Relaxed structures: Zr6C3N2

One point defect at a time was put into Zr6C3N2: C vacancy (site 1 of 2); N vacancy. The perfect cell has 33 atoms. Its lattice was held, and the atoms relaxed.

Zr6C3N2 (C2/m), relaxed in r2SCAN+SOC:
{"group": "C2/m", "cell": {"a": 5.736, "b": 9.911, "c": 5.7, "beta": 109.62}, "sites": [["C", "2a", 0, 0, 0], ["C", "4g", 0, 0.3326, 0], ["N", "4h", 0, 0.1669, 0.5], ["Zr", "4i", 0.2383, 0, 0.7627], ["Zr", "8j", 0.2401, 0.1748, 0.2467]]}

A neutral C vacancy (site 1 of 2) in Zr6C3N2 (C2/m), 33-atom cell, relaxed in r2SCAN:
{"group": "C2/m", "cell": {"a": 10.906, "b": 9.912, "c": 9.346, "beta": 114.99}, "sites": [["C", "4g", 0, 0.3323, 0], ["C", "4i", 0.1648, 0.5, 0.3332], ["C", "8j", 0.1665, 0.1667, 0.3317], ["N", "4h", 0, 0.3343, 0.5], ["N", "8j", 0.1684, 0.1673, 0.8355], ["Zr", "4i", 0.0006, 0, 0.7574], ["Zr", "4i", 0.1667, 0.5, 0.0943], ["Zr", "4i", 0.168, 0.5, 0.5734], ["Zr", "8j", 0.0054, 0.3249, 0.2552], ["Zr", "8j", 0.1675, 0.1798, 0.0813], ["Zr", "8j", 0.1696, 0.1734, 0.5871]]}

A neutral C vacancy (site 1 of 2) in Zr6C3N2 (C2/m), 33-atom cell, relaxed in PBEsol:
{"group": "C2/m", "cell": {"a": 10.815, "b": 9.828, "c": 9.268, "beta": 114.98}, "sites": [["C", "4g", 0, 0.3321, 0], ["C", "4i", 0.165, 0.5, 0.3332], ["C", "8j", 0.1663, 0.1664, 0.3316], ["N", "4h", 0, 0.334, 0.5], ["N", "8j", 0.1683, 0.167, 0.8354], ["Zr", "4i", 0.0009, 0, 0.7565], ["Zr", "4i", 0.1671, 0.5, 0.0943], ["Zr", "4i", 0.1675, 0.5, 0.5733], ["Zr", "8j", 0.0048, 0.3252, 0.255], ["Zr", "8j", 0.1675, 0.1793, 0.0813], ["Zr", "8j", 0.1695, 0.1733, 0.5871]]}

A neutral C vacancy (site 1 of 2) in Zr6C3N2 (C2/m), 33-atom cell, relaxed in r2SCAN+SOC:
{"group": "C2/m", "cell": {"a": 10.906, "b": 9.911, "c": 9.346, "beta": 114.98}, "sites": [["C", "4g", 0, 0.3323, 0], ["C", "4i", 0.1647, 0.5, 0.3332], ["C", "8j", 0.1665, 0.1667, 0.3317], ["N", "4h", 0, 0.3342, 0.5], ["N", "8j", 0.1684, 0.1674, 0.8355], ["Zr", "4i", 0.0007, 0, 0.7573], ["Zr", "4i", 0.1667, 0.5, 0.0943], ["Zr", "4i", 0.168, 0.5, 0.5734], ["Zr", "8j", 0.0055, 0.3249, 0.2552], ["Zr", "8j", 0.1674, 0.1798, 0.0813], ["Zr", "8j", 0.1696, 0.1733, 0.5871]]}

A neutral N vacancy in Zr6C3N2 (C2/m), 33-atom cell, relaxed in r2SCAN:
32
Lattice="0.9513 -4.9562 5.3694 0.9513 4.9562 5.3694 -7.6528 0 5.3656" pbc="T T T"
Zr 0.048 3.235 4.035
Zr -0.025 -3.23 4.089
Zr -5.791 -0.047 4.118
Zr -0.089 -0.002 4.086
C -1.917 -3.284 5.368
C -7.65 -0.009 5.374
C -1.917 0.009 5.368
C -4.779 1.658 5.371
C 0.946 1.658 5.366
C -1.917 3.296 5.368
Zr -3.808 -3.23 6.647
Zr -3.744 -0.002 6.65
Zr -1.004 -1.724 6.706
Zr -0.997 1.728 6.689
Zr -3.882 3.235 6.701
Zr -0.875 4.945 6.66
N -0.014 -3.307 8.049
N -2.878 -1.66 8.051
N -2.868 1.649 8.056
N -0.004 3.296 8.054
Zr -1.885 -3.228 9.417
Zr -4.707 -1.675 9.436
Zr -2.007 -0.011 9.445
Zr -4.746 1.726 9.422
Zr -1.878 3.232 9.4
C -6.697 -1.653 10.734
C -3.836 -0.009 10.728
C -3.838 3.303 10.737
Zr -5.789 -3.23 12.049
Zr -5.695 -0.047 11.984
Zr -5.828 3.281 12.035
N -4.792 -1.643 13.42

A neutral N vacancy in Zr6C3N2 (C2/m), 33-atom cell, relaxed in PBEsol:
32
Lattice="0.9437 -4.9139 5.3243 0.9437 4.9139 5.3243 -7.5888 0 5.3201" pbc="T T T"
Zr -1.813 -0.011 1.286
Zr -0.089 -0.002 4.048
Zr 0.047 3.209 3.999
Zr -0.026 -3.207 4.053
C -1.9 -3.257 5.323
C -7.584 -0.009 5.327
C -1.9 0.008 5.323
C 0.941 1.644 5.324
C -1.9 3.271 5.323
Zr -3.775 -3.207 6.593
Zr -3.712 -0.002 6.598
Zr -0.989 1.713 6.636
Zr -3.848 3.209 6.647
Zr -0.993 -1.706 6.653
N -0.013 -3.279 7.982
N -2.859 -1.648 7.982
N -2.844 1.635 7.989
N 0.002 3.266 7.988
Zr -1.868 -3.201 9.334
Zr -4.707 1.708 9.337
Zr -1.864 3.208 9.317
Zr -4.671 -1.659 9.355
Zr -1.988 -0.011 9.36
Zr -4.796 4.868 9.402
C -3.798 -3.27 10.646
C -6.64 -1.64 10.641
C -3.805 -0.009 10.639
C -3.806 3.274 10.649
Zr -5.65 -0.045 11.888
Zr -5.775 3.255 11.936
Zr -5.739 -3.206 11.954
N -4.751 -1.624 13.307

A neutral N vacancy in Zr6C3N2 (C2/m), 33-atom cell, relaxed in r2SCAN+SOC:
32
Lattice="0.9515 -4.9555 5.3692 0.9515 4.9555 5.3692 -7.6531 0 5.3652" pbc="T T T"
Zr 0.048 3.235 4.035
Zr -0.025 -3.23 4.089
Zr -5.791 -0.047 4.117
Zr -0.089 -0.002 4.086
C -1.917 -3.284 5.368
C -7.65 -0.009 5.374
C -1.917 0.009 5.368
C -4.78 1.658 5.37
C 0.946 1.658 5.365
C -1.917 3.295 5.368
Zr -3.808 -3.23 6.647
Zr -3.744 -0.002 6.65
Zr -1.004 -1.724 6.706
Zr -0.996 1.728 6.688
Zr -3.882 3.235 6.701
Zr -0.875 4.944 6.66
N -0.014 -3.307 8.049
N -2.878 -1.66 8.051
N -2.868 1.649 8.056
N -0.004 3.296 8.054
Zr -1.886 -3.227 9.417
Zr -4.707 -1.675 9.436
Zr -2.007 -0.012 9.445
Zr -4.746 1.726 9.421
Zr -1.878 3.232 9.399
C -6.697 -1.653 10.734
C -3.837 -0.009 10.727
C -3.838 3.302 10.736
Zr -5.789 -3.23 12.049
Zr -5.696 -0.047 11.984
Zr -5.828 3.281 12.034
N -4.792 -1.643 13.42
